Relaxed structures: F-43m AlP(110) on Fm-3m NaI(110)

4 cells of AlP(110) on 3 of NaI(110), with [1-10] along [1-1-2]; the film is strained by +1.1% and +1.1% in the plane and −0.5% along its normal. The learned potential PET-MAD placed the film on the substrate, for up to three pairs of terminations. DFT then relaxed up to 6 Å on each side of the interface, with the rest of the substrate held and the rest of the film rigid, and the same atoms of each slab alone.

The interface (40 Al, 24 I, 24 Na and 40 P atoms), relaxed in r2SCAN+rVV10:
128
Lattice="4.512 6.3809 0 -9.0239 6.3809 0 0 0 50.4" pbc="T T F"
I -6.766 6.383 7.185
I -2.254 6.383 7.185
I 2.258 6.383 7.185
Na -2.259 3.196 7.444
Na 2.253 3.196 7.444
Na -2.259 9.577 7.444
Na -9.019 6.384 9.376
Na -4.507 6.384 9.376
Na 0.005 6.384 9.376
I -4.513 3.192 9.507
I -0.001 3.192 9.507
I -4.513 9.573 9.507
Na -2.256 3.19 11.727
Na 2.256 3.19 11.727
I -6.768 6.381 11.727
I -2.256 6.381 11.727
I 2.256 6.381 11.727
Na -2.256 9.571 11.727
Na 0 0 13.983
I -4.512 3.19 13.983
I 0 3.19 13.983
Na -4.512 6.381 13.983
Na 0 6.381 13.983
I -4.512 9.571 13.983
Na -2.256 3.19 16.239
Na 2.256 3.19 16.239
I -6.768 6.381 16.239
I -2.256 6.381 16.239
I 2.256 6.381 16.239
Na -2.256 9.571 16.239
I 0.005 3.192 18.364
Na -8.921 6.389 18.466
Na -4.505 6.416 18.502
I -0.091 9.57 18.53
Na -0.071 6.369 18.592
I -4.46 9.603 18.567
Na -2.335 3.226 20.567
Na 2.2 3.244 20.641
I 2.409 6.395 20.567
I -2.442 6.412 20.785
I -6.576 6.432 20.94
Na -2.206 9.538 21.007
I -0.183 3.469 22.547
Na 0.087 0.569 22.814
I 0.202 8.383 23.262
Na -4.343 6.423 23.371
Na 1.465 5.707 23.461
I -4.38 10.336 23.524
P -0.554 0.986 25.65
P -5.093 4.5 25.691
P -2.806 7.495 25.652
P 1.702 4.274 25.807
Al -0.675 8.523 25.825
Al -5.122 11.414 26.012
Al 1.426 2.033 26.256
Al -3.01 5.292 26.299
Al -1.633 1.804 27.616
P 0.602 7.504 27.599
P -1.573 4.202 27.741
Al -6.114 5.098 27.706
Al 0.632 5.114 27.694
Al -3.834 8.231 27.655
P -6.106 7.471 27.761
P -3.809 10.599 27.753
P -0.499 1.077 29.603
P -4.994 4.262 29.637
P 1.763 4.3 29.635
P -2.734 7.437 29.622
Al -0.482 8.254 29.609
Al -4.999 11.447 29.641
Al -2.747 5.049 29.657
Al -7.278 8.291 29.668
Al -1.616 1.876 31.557
P -1.605 4.262 31.557
Al -6.128 5.067 31.557
Al 0.64 5.067 31.557
P -6.117 7.453 31.557
P 0.651 7.453 31.557
Al -3.872 8.257 31.557
P -3.861 10.643 31.557
P -0.477 1.072 33.479
P -4.989 4.262 33.479
P 1.779 4.262 33.479
Al -2.744 5.067 33.479
P -2.733 7.453 33.479
Al -7.256 8.257 33.479
Al -0.488 8.257 33.479
Al -5 11.447 33.479
Al -1.616 1.876 35.401
P -1.605 4.262 35.401
Al -6.128 5.067 35.401
Al 0.64 5.067 35.401
P -6.117 7.453 35.401
P 0.651 7.453 35.401
Al -3.872 8.257 35.401
P -3.861 10.643 35.401
P -0.477 1.072 37.322
P -4.989 4.262 37.322
P 1.779 4.262 37.322
Al -2.744 5.067 37.322
P -2.733 7.453 37.322
Al -7.256 8.257 37.322
Al -0.488 8.257 37.322
Al -5 11.447 37.322
Al -1.625 1.886 39.221
Al -6.137 5.077 39.221
Al 0.631 5.077 39.221
Al -3.881 8.267 39.221
P -1.624 4.278 39.256
P -6.136 7.469 39.256
P 0.632 7.469 39.256
P -3.88 10.659 39.256
P -0.477 1.075 41.155
P -4.989 4.265 41.155
P 1.779 4.265 41.155
Al -2.745 5.071 41.235
P -2.733 7.455 41.155
Al -7.256 8.261 41.235
Al -0.489 8.261 41.235
Al -5.001 11.451 41.235
Al -1.949 2.116 42.637
Al -6.461 5.306 42.637
Al 0.307 5.306 42.637
Al -4.205 8.496 42.637
P -1.716 4.343 43.235
P -6.228 7.534 43.235
P 0.54 7.534 43.235
P -3.971 10.724 43.235

The strained slab of F-43m AlP(110) alone (40 Al and 40 P atoms), relaxed in r2SCAN+rVV10:
80
Lattice="4.512 6.3809 0 -9.0239 6.3809 0 0 0 30.72" pbc="T T F"
P -0.583 1.149 6.565
P -5.095 4.34 6.565
P 1.674 4.34 6.565
P -2.839 7.53 6.566
Al 1.44 2.112 7.164
Al -3.072 5.303 7.164
Al 3.697 5.303 7.164
Al -0.816 8.493 7.164
Al -1.612 1.877 8.565
P -1.6 4.261 8.647
Al -6.124 5.068 8.566
Al 0.644 5.067 8.565
P -6.112 7.452 8.647
P 0.656 7.451 8.647
Al -3.868 8.258 8.566
P -3.855 10.642 8.646
P -0.492 1.083 10.544
P -5.003 4.274 10.544
P 1.765 4.274 10.544
P -2.747 7.464 10.544
Al -2.749 5.073 10.58
Al -7.261 8.263 10.58
Al -0.493 8.263 10.58
Al -5.005 11.454 10.58
Al -1.611 1.872 12.477
P -1.6 4.258 12.477
Al -6.123 5.062 12.477
Al 0.645 5.062 12.477
P -6.112 7.449 12.477
P 0.656 7.449 12.477
Al -3.867 8.253 12.477
P -3.856 10.639 12.477
P -0.472 1.068 14.399
P -4.984 4.258 14.399
P 1.784 4.258 14.399
Al -2.739 5.062 14.399
P -2.728 7.449 14.399
Al -7.251 8.253 14.399
Al -0.483 8.253 14.399
Al -4.995 11.443 14.399
Al -1.611 1.872 16.32
P -1.6 4.258 16.321
Al -6.123 5.062 16.32
Al 0.645 5.062 16.32
P -6.112 7.449 16.321
P 0.656 7.449 16.321
Al -3.867 8.253 16.32
P -3.856 10.639 16.321
P -0.472 1.068 18.242
P -4.984 4.258 18.242
P 1.784 4.258 18.242
Al -2.739 5.062 18.242
P -2.728 7.449 18.242
Al -7.251 8.253 18.242
Al -0.483 8.253 18.242
Al -4.995 11.443 18.242
Al -1.62 1.882 20.141
Al -6.132 5.073 20.141
Al 0.636 5.073 20.141
Al -3.876 8.263 20.141
P -1.619 4.274 20.176
P -6.131 7.465 20.176
P 0.637 7.465 20.176
P -3.875 10.655 20.176
P -0.472 1.07 22.075
P -4.984 4.261 22.075
P 1.784 4.261 22.075
P -2.728 7.451 22.075
Al -2.74 5.066 22.155
Al -7.252 8.257 22.155
Al -0.484 8.257 22.155
Al -4.996 11.447 22.155
Al -1.944 2.111 23.557
Al -6.456 5.302 23.557
Al 0.312 5.302 23.557
Al -4.2 8.492 23.557
P -1.71 4.339 24.155
P -6.223 7.53 24.155
P 0.545 7.53 24.155
P -3.966 10.72 24.155
